Relaxed structures: F-43m AlP(110) on Fd-3m Ca2Nb2O7(110)

4 cells of AlP(110) on 1 of Ca2Nb2O7(110), with [1-10] along [1-10]; the film is strained by −4.7% and −4.7% in the plane and +3.2% along its normal. The learned potential PET-MAD placed the film on the substrate, for up to three pairs of terminations. DFT then relaxed up to 6 Å on each side of the interface, with the rest of the substrate held and the rest of the film rigid, and the same atoms of each slab alone.

The interface (40 Al, 20 Ca, 20 Nb, 70 O and 40 P atoms), relaxed in r2SCAN+rVV10:
190
Lattice="7.3645 0 0 0 10.415 0 0 0 53.76" pbc="T T F"
O 1.492 2.868 7.285
O 5.863 2.868 7.292
Nb 7.36 3.786 7.785
Ca 3.673 4.006 7.841
O 1.39 5.416 8.054
O 5.986 5.421 8.053
O 3.684 6.147 9.242
Ca 1.875 1.319 9.493
Ca 5.483 1.318 9.496
O 0 7.291 9.517
O 3.678 2.783 9.563
O 0.001 3.284 9.595
Nb 1.745 6.417 9.609
Nb 5.614 6.416 9.611
O 3.681 10.117 9.553
O 7.363 0.307 9.763
O 2.253 7.931 10.765
O 5.115 7.932 10.768
O 1.471 5.232 11.002
O 5.891 5.231 11.002
Nb 3.682 9.238 11.146
Ca 0.001 9.172 11.304
Nb 0 3.808 11.485
Ca 3.682 3.805 11.527
O 2.259 0.065 11.822
O 5.102 0.066 11.825
O 1.462 2.675 11.797
O 5.9 2.676 11.795
O 0 0.596 13.229
Nb 1.841 1.302 13.229
Nb 5.523 1.302 13.229
O 3.682 2.008 13.229
O 0 4.612 13.229
O 3.682 5.207 13.229
Ca 1.841 6.509 13.229
Ca 5.523 6.509 13.229
O 0 7.811 13.229
O 3.682 8.407 13.229
O 2.262 0 14.649
O 5.102 0 14.649
O 1.42 2.604 14.649
O 5.945 2.604 14.649
Nb 0 3.906 15.07
Ca 3.682 3.906 15.07
Ca 0 9.113 15.07
Nb 3.682 9.113 15.07
O 1.42 5.207 15.492
O 5.945 5.207 15.492
O 2.262 7.811 15.492
O 5.102 7.811 15.492
O 0 0 16.912
Ca 1.841 1.302 16.912
Ca 5.523 1.302 16.912
O 3.682 2.604 16.912
O 0 3.2 16.912
O 3.682 5.803 16.912
Nb 1.841 6.509 16.912
Nb 5.523 6.509 16.912
O 0 7.215 16.912
O 3.682 9.819 16.912
O 1.42 5.207 18.331
O 5.945 5.207 18.331
O 2.262 7.811 18.331
O 5.102 7.811 18.331
Nb 0 3.906 18.753
Ca 3.682 3.906 18.753
Ca 0 9.113 18.753
Nb 3.682 9.113 18.753
O 2.262 0 19.174
O 5.102 0 19.174
O 1.42 2.604 19.174
O 5.945 2.604 19.174
Ca 1.888 6.628 20.538
Ca 5.476 6.63 20.537
O 0.014 0.632 20.575
Nb 5.564 1.232 20.558
Nb 1.922 1.27 20.557
O 3.693 2.063 20.567
O 0.002 4.59 20.628
O 3.683 5.251 20.562
O 0 7.85 20.597
O 3.683 8.474 20.569
O 2.267 0.067 21.993
O 5.086 0.071 21.988
O 1.451 2.63 22.045
O 5.921 2.628 22.047
Ca 3.694 3.819 22.271
Nb 0.003 3.756 22.388
Ca 0.009 9.197 22.494
Nb 3.681 9.235 22.667
O 1.509 5.23 22.76
O 5.86 5.231 22.759
O 2.222 7.941 22.891
O 5.146 7.947 22.896
O 7.363 0.36 23.991
Nb 1.764 6.453 24.093
Nb 5.607 6.455 24.093
O 0.004 7.294 24.247
Ca 1.888 1.29 24.337
Ca 5.473 1.286 24.342
O 3.684 2.795 24.278
O 3.679 10.06 24.271
O 0.004 3.414 24.353
O 3.685 6.266 24.477
O 1.456 5.381 25.608
O 5.916 5.382 25.607
Ca 3.683 4.15 25.965
Nb 0.003 4.053 26.196
O 1.456 3.043 26.884
O 5.917 3.043 26.885
P 3.687 0.639 27.96
P 0.005 0.376 28.077
P 0.005 5.863 28.247
P 3.688 5.918 28.204
Al 1.745 1.875 28.265
Al 5.629 1.874 28.266
Al 1.85 7.08 28.792
Al 5.525 7.081 28.792
Al 3.688 10.089 30.1
P 1.843 3.262 30.225
P 5.533 3.262 30.226
Al 3.688 4.654 30.244
Al 0.006 10.017 30.233
Al 0.006 4.647 30.323
P 1.87 8.654 30.419
P 5.506 8.654 30.419
P 3.688 0.73 32.256
P 0.006 0.757 32.299
Al 1.858 2.131 32.293
Al 5.518 2.131 32.293
P 3.689 5.896 32.264
P 0.006 5.95 32.282
Al 1.872 7.319 32.34
Al 5.505 7.319 32.34
P 1.848 3.361 34.303
P 5.531 3.361 34.303
Al 0.006 4.734 34.302
Al 3.689 4.734 34.302
P 1.848 8.569 34.303
P 5.531 8.569 34.303
Al 0.006 9.941 34.302
Al 3.689 9.941 34.302
P 0.007 0.757 36.296
P 3.69 0.757 36.296
Al 1.847 2.13 36.296
Al 5.53 2.13 36.296
P 0.007 5.965 36.296
P 3.69 5.965 36.296
Al 1.847 7.337 36.296
Al 5.53 7.337 36.296
P 1.848 3.361 38.29
P 5.531 3.361 38.29
Al 0.006 4.734 38.29
Al 3.689 4.734 38.29
P 1.848 8.569 38.29
P 5.531 8.569 38.29
Al 0.006 9.941 38.29
Al 3.689 9.941 38.29
P 0.007 0.757 40.284
P 3.69 0.757 40.284
Al 1.847 2.13 40.284
Al 5.53 2.13 40.284
P 0.007 5.965 40.284
P 3.69 5.965 40.284
Al 1.847 7.337 40.284
Al 5.53 7.337 40.284
Al 0.008 4.708 42.24
Al 3.69 4.708 42.24
Al 0.008 9.915 42.24
Al 3.69 9.915 42.24
P 1.849 3.329 42.3
P 5.531 3.329 42.3
P 1.849 8.537 42.3
P 5.531 8.537 42.3
P 0.01 0.757 44.219
P 3.692 0.757 44.219
P 0.01 5.964 44.219
P 3.692 5.964 44.219
Al 1.852 2.138 44.364
Al 5.534 2.138 44.364
Al 1.852 7.345 44.364
Al 5.534 7.345 44.364
Al 0.006 4.32 45.834
Al 3.688 4.32 45.834
Al 0.006 9.528 45.834
Al 3.688 9.528 45.834
P 1.848 3.176 46.488
P 5.53 3.176 46.488
P 1.848 8.384 46.488
P 5.53 8.384 46.488

The slab of Fd-3m Ca2Nb2O7(110) alone (20 Ca, 20 Nb and 70 O atoms), relaxed in r2SCAN+rVV10:
110
Lattice="7.3645 0 0 0 10.415 0 0 0 33.6" pbc="T T F"
O 1.492 2.868 7.201
O 5.863 2.868 7.208
Nb 7.36 3.786 7.701
Ca 3.673 4.006 7.756
O 1.39 5.416 7.97
O 5.986 5.421 7.969
O 3.684 6.147 9.158
Ca 1.875 1.319 9.409
Ca 5.483 1.318 9.412
O 0 7.291 9.433
O 3.678 2.783 9.479
O 0.001 3.284 9.51
Nb 1.745 6.417 9.524
Nb 5.614 6.416 9.526
O 3.681 10.117 9.469
O 7.363 0.307 9.679
O 2.253 7.931 10.681
O 5.115 7.932 10.684
O 1.471 5.232 10.918
O 5.891 5.231 10.918
Nb 3.682 9.238 11.062
Ca 0.001 9.172 11.22
Nb 0 3.808 11.4
Ca 3.682 3.805 11.443
O 2.259 0.065 11.738
O 5.102 0.066 11.74
O 1.462 2.675 11.713
O 5.9 2.676 11.711
O 0 0.596 13.145
Nb 1.841 1.302 13.145
Nb 5.523 1.302 13.145
O 3.682 2.008 13.145
O 0 4.612 13.145
O 3.682 5.207 13.145
Ca 1.841 6.509 13.145
Ca 5.523 6.509 13.145
O 0 7.811 13.145
O 3.682 8.407 13.145
O 2.262 0 14.565
O 5.102 0 14.565
O 1.42 2.604 14.565
O 5.945 2.604 14.565
Nb 0 3.906 14.986
Ca 3.682 3.906 14.986
Ca 0 9.113 14.986
Nb 3.682 9.113 14.986
O 1.42 5.207 15.407
O 5.945 5.207 15.407
O 2.262 7.811 15.407
O 5.102 7.811 15.407
O 0 0 16.827
Ca 1.841 1.302 16.827
Ca 5.523 1.302 16.827
O 3.682 2.604 16.827
O 0 3.2 16.827
O 3.682 5.803 16.827
Nb 1.841 6.509 16.827
Nb 5.523 6.509 16.827
O 0 7.215 16.827
O 3.682 9.819 16.827
O 1.42 5.207 18.247
O 5.945 5.207 18.247
O 2.262 7.811 18.247
O 5.102 7.811 18.247
Nb 0 3.906 18.668
Ca 3.682 3.906 18.668
Ca 0 9.113 18.668
Nb 3.682 9.113 18.668
O 2.262 0 19.09
O 5.102 0 19.09
O 1.42 2.604 19.09
O 5.945 2.604 19.09
O 0.014 0.639 20.496
Nb 5.559 1.22 20.484
Nb 1.923 1.258 20.483
O 3.693 2.058 20.481
O 0 4.692 20.516
O 3.682 5.28 20.469
Ca 1.899 6.672 20.482
Ca 5.466 6.672 20.48
O 7.363 7.879 20.546
O 3.682 8.486 20.504
O 2.262 0.073 21.93
O 5.093 0.074 21.925
O 1.449 2.674 21.902
O 5.923 2.671 21.903
Nb 0.003 3.818 22.213
Ca 3.693 3.843 22.157
Ca 0.009 9.183 22.488
O 1.503 5.237 22.744
O 5.864 5.238 22.743
Nb 3.681 9.255 22.666
O 2.25 7.95 22.945
O 5.115 7.955 22.95
O 7.362 0.335 23.986
O 3.682 2.85 24.146
O 0.001 3.298 24.123
Nb 1.755 6.423 24.124
Nb 5.613 6.425 24.124
Ca 1.845 1.398 24.226
Ca 5.515 1.396 24.23
O 0.002 7.292 24.196
O 3.681 10.146 24.234
O 3.684 6.224 24.524
O 1.385 5.421 25.667
O 5.983 5.423 25.667
Nb -0.001 3.793 25.932
Ca 3.681 4.028 25.894
O 1.495 2.876 26.424
O 5.867 2.876 26.422

The strained slab of F-43m AlP(110) alone (40 Al and 40 P atoms), relaxed in r2SCAN+rVV10:
80
Lattice="7.3645 0 0 0 10.415 0 0 0 32" pbc="T T F"
P 0.012 0.594 6.77
P 3.695 0.594 6.77
P 0.012 5.801 6.77
P 3.694 5.801 6.77
Al 1.853 1.759 7.415
Al 5.536 1.759 7.415
Al 1.853 6.966 7.415
Al 5.535 6.966 7.415
Al 0.013 4.781 8.902
Al 3.694 4.78 8.902
Al 0.013 9.988 8.902
Al 3.695 9.988 8.902
P 1.853 3.388 9.046
P 5.536 3.389 9.046
P 1.853 8.595 9.046
P 5.536 8.596 9.046
P 0.012 0.747 10.976
P 3.694 0.747 10.976
Al 1.853 2.139 11.036
Al 5.535 2.139 11.036
P 0.012 5.955 10.976
P 3.694 5.955 10.976
Al 1.853 7.346 11.036
Al 5.535 7.346 11.036
P 1.853 3.385 13.008
P 5.535 3.385 13.008
Al 0.011 4.758 13.008
Al 3.693 4.758 13.008
P 1.853 8.593 13.008
P 5.535 8.593 13.008
Al 0.011 9.965 13.008
Al 3.693 9.965 13.008
P 0.012 0.781 15.002
P 3.694 0.781 15.002
Al 1.852 2.154 15.002
Al 5.534 2.154 15.002
P 0.012 5.989 15.002
P 3.694 5.989 15.002
Al 1.852 7.361 15.002
Al 5.534 7.361 15.002
P 1.853 3.385 16.996
P 5.535 3.385 16.996
Al 0.011 4.758 16.996
Al 3.693 4.758 16.996
P 1.853 8.593 16.996
P 5.535 8.593 16.996
Al 0.011 9.965 16.996
Al 3.693 9.965 16.996
P 0.012 0.781 18.99
P 3.694 0.781 18.99
Al 1.852 2.154 18.99
Al 5.534 2.154 18.99
P 0.012 5.989 18.99
P 3.694 5.989 18.99
Al 1.852 7.361 18.99
Al 5.534 7.361 18.99
Al 0.012 4.732 20.946
Al 3.695 4.732 20.946
Al 0.012 9.939 20.946
Al 3.695 9.939 20.946
P 1.854 3.353 21.006
P 5.536 3.353 21.006
P 1.854 8.561 21.006
P 5.536 8.561 21.006
P 0.015 0.781 22.925
P 3.697 0.781 22.925
P 0.015 5.988 22.925
P 3.697 5.988 22.925
Al 1.856 2.162 23.069
Al 5.539 2.162 23.069
Al 1.856 7.369 23.069
Al 5.539 7.369 23.069
Al 0.011 4.344 24.54
Al 3.693 4.344 24.54
Al 0.011 9.552 24.54
Al 3.693 9.552 24.54
P 1.853 3.2 25.194
P 5.535 3.2 25.194
P 1.853 8.408 25.194
P 5.535 8.408 25.194
